Relaxed structures from a DFT study of Al substituting for Sc at the Σ5 (210)[001] symmetric tilt grain boundary in L12 Al3Sc

They can include metastable forms and reference structures, such as a clean host or a free molecule. Learned potentials proposed many of the starting structures, and made any amorphous part.

A bicrystal and its third vector (Al127Sc41), relaxed in r2SCAN:
168
Lattice="12.2598 0 0 0 9.1379 0.0046 0 0.0133 26.3647" pbc="T T T"
Al 2.042 1.537 0.211
Al 6.129 1.536 0.214
Al 10.216 1.537 0.211
Sc -0.001 8.477 0.868
Sc 4.087 8.478 0.863
Sc 8.171 8.478 0.863
Al 2.045 4.009 1.262
Al 6.129 4.008 1.261
Al 10.213 4.009 1.262
Al -0.001 2.271 1.924
Al 4.086 2.27 1.927
Al 8.172 2.27 1.927
Al 2.043 6.927 2.249
Al 10.215 6.927 2.249
Al 6.129 6.93 2.251
Al 2.043 0.462 2.859
Al 6.129 0.464 2.861
Al 10.215 0.462 2.859
Sc -0.001 5.028 2.966
Sc 4.089 5.03 2.965
Sc 8.169 5.03 2.965
Al -0.001 7.798 3.824
Al 4.084 7.8 3.821
Al 8.174 7.8 3.821
Al 2.044 3.204 3.878
Al 6.129 3.203 3.881
Al 10.215 3.204 3.878
Sc -0.001 1.393 4.733
Sc 4.076 1.388 4.75
Sc 8.182 1.387 4.75
Al 2.045 5.932 4.803
Al 6.129 5.928 4.804
Al 10.213 5.932 4.803
Al 6.129 8.698 5.639
Al -0.001 4.118 5.697
Al 4.081 4.119 5.696
Al 8.177 4.119 5.696
Al 2.032 8.687 5.65
Al 10.226 8.687 5.65
Al 2.03 2.292 6.601
Al 6.129 2.293 6.591
Al 10.229 2.292 6.601
Sc -0.001 6.86 6.579
Sc 4.09 6.863 6.584
Sc 8.168 6.863 6.584
Al 4.077 0.464 7.494
Al 8.181 0.464 7.494
Al 2.036 5.048 7.542
Al 6.129 5.027 7.541
Al 10.222 5.048 7.542
Al -0.001 0.442 7.558
Sc -0.001 3.215 8.433
Sc 4.07 3.204 8.444
Sc 8.188 3.204 8.444
Al 2.005 7.812 8.418
Al 6.129 7.785 8.371
Al 10.253 7.812 8.418
Al 1.995 1.344 9.308
Al 10.263 1.344 9.308
Al 6.129 1.392 9.298
Al 4.108 5.927 9.341
Al 8.15 5.927 9.341
Al -0.001 6.025 9.359
Sc 4.12 8.692 10.215
Sc 8.138 8.692 10.215
Al 2.021 4.12 10.313
Al 6.129 4.108 10.314
Al 10.237 4.12 10.313
Al 2.094 6.787 10.916
Al 6.129 6.765 10.937
Al 10.164 6.787 10.916
Al -0.001 2.271 11.188
Al 4.092 2.309 11.241
Al 8.166 2.309 11.241
Al 2.041 0.554 11.856
Al 6.129 0.594 11.919
Al 10.217 0.554 11.856
Al -0.001 8.03 11.855
Sc -0.001 5.168 12.272
Sc 4.086 5.177 12.29
Sc 8.172 5.177 12.29
Al 2.014 3.009 12.966
Al 10.244 3.009 12.966
Al 6.129 3.053 12.966
Al 2.16 7.636 13.417
Al 6.129 7.637 13.386
Al 10.098 7.636 13.417
Sc 4.092 0.727 14.044
Sc 8.166 0.727 14.044
Sc -0.001 0.75 14.06
Al 2.06 5.155 14.42
Al 6.129 5.161 14.426
Al 10.198 5.155 14.42
Al -0.001 6.913 15.039
Al 4.112 6.898 15.122
Al 8.146 6.898 15.122
Al 2.052 2.256 15.438
Al 6.129 2.258 15.436
Al 10.206 2.256 15.438
Al 2.046 8.721 16.034
Al 6.129 8.726 16.043
Al 10.212 8.721 16.034
Sc -0.001 4.153 16.115
Sc 4.089 4.152 16.146
Sc 8.169 4.152 16.146
Al -0.001 1.386 17.012
Al 4.088 1.382 17.007
Al 8.17 1.382 17.007
Al 2.041 5.978 17.039
Al 10.217 5.978 17.039
Al 6.129 5.978 17.055
Sc -0.001 7.787 17.903
Sc 4.084 7.791 17.918
Sc 8.174 7.791 17.918
Al 2.038 3.255 17.983
Al 6.129 3.254 17.988
Al 10.22 3.255 17.983
Al 2.04 0.492 18.817
Al 6.129 0.492 18.819
Al 10.217 0.492 18.817
Al -0.001 5.06 18.863
Al 4.081 5.062 18.875
Al 8.177 5.062 18.875
Sc -0.001 2.321 19.776
Sc 4.085 2.321 19.773
Sc 8.172 2.321 19.773
Al 2.04 6.887 19.766
Al 6.129 6.889 19.77
Al 10.218 6.887 19.766
Al 2.041 4.148 20.724
Al 6.129 4.147 20.726
Al 10.217 4.148 20.724
Al -0.001 8.712 20.665
Al 4.086 8.715 20.667
Al 8.172 8.715 20.667
Al 2.042 1.386 21.558
Al 6.129 1.385 21.558
Al 10.216 1.386 21.558
Sc -0.001 5.985 21.622
Sc 4.085 5.985 21.626
Sc 8.173 5.985 21.626
Al -0.001 3.254 22.542
Al 4.085 3.254 22.54
Al 8.173 3.254 22.54
Al 2.041 7.797 22.485
Al 6.129 7.801 22.484
Al 10.217 7.797 22.485
Sc -0.001 0.483 23.398
Sc 4.084 0.483 23.4
Sc 8.174 0.483 23.4
Al 2.042 5.056 23.506
Al 6.129 5.058 23.506
Al 10.216 5.056 23.506
Al 2.042 2.382 24.114
Al 6.129 2.382 24.114
Al 10.216 2.382 24.114
Al -0.001 6.864 24.439
Al 4.085 6.865 24.44
Al 8.173 6.865 24.44
Al 2.041 8.603 25.103
Al 6.129 8.606 25.102
Al 10.217 8.603 25.103
Sc -0.001 3.927 25.502
Sc 4.088 3.935 25.496
Sc 8.17 3.935 25.496
Al 2.041 6.13 26.151
Al 6.129 6.131 26.155
Al 10.217 6.13 26.151

A bicrystal and its third vector (Al43Sc13), relaxed in r2SCAN:
56
Lattice="4.0866 0 0 0 9.1379 -0.0011 0.0002 -0.0033 26.3812" pbc="T T T"
Al 2.043 1.535 0.229
Sc 0 8.479 0.873
Al 2.044 4.01 1.27
Al 0 2.27 1.941
Al 2.044 6.935 2.257
Al 2.043 0.466 2.876
Sc 0 5.038 2.968
Al 0 7.813 3.833
Al 2.044 3.21 3.887
Sc 0 1.393 4.775
Al 2.043 5.944 4.808
Al 0 4.131 5.695
Al 2.043 8.697 5.674
Al 2.044 2.312 6.609
Sc 0 6.877 6.579
Al 2.043 5.073 7.538
Al 0 0.446 7.61
Sc 0 3.261 8.424
Al 2.043 7.842 8.476
Al 2.043 1.369 9.283
Al 0 6.034 9.333
Al 2.043 4.075 10.305
Al 2.043 6.692 10.919
Al 0 2.235 11.142
Al 2.043 0.492 11.765
Al 0 8 11.792
Sc 0 5.055 12.263
Al 2.043 2.931 12.948
Al 2.044 7.611 13.495
Sc 0 0.723 14.038
Al 2.044 5.094 14.416
Al 0 6.854 15.12
Al 2.043 2.234 15.439
Sc 0 4.116 16.149
Al 2.043 8.704 16.056
Al 0 1.346 17.02
Al 2.043 5.942 17.052
Sc 0 7.754 17.933
Al 2.043 3.219 17.999
Al 2.043 0.459 18.835
Al 0 5.025 18.888
Sc 0 2.288 19.791
Al 2.044 6.852 19.784
Al 2.043 4.113 20.742
Al 0 8.681 20.688
Al 2.043 1.354 21.579
Sc 0 5.951 21.644
Al 2.044 7.765 22.508
Al 0 3.22 22.563
Sc 0 0.451 23.419
Al 2.044 5.022 23.53
Al 2.044 2.344 24.141
Al 0 6.833 24.462
Al 2.044 8.576 25.125
Sc 0.001 3.9 25.52
Al 2.044 6.098 26.176
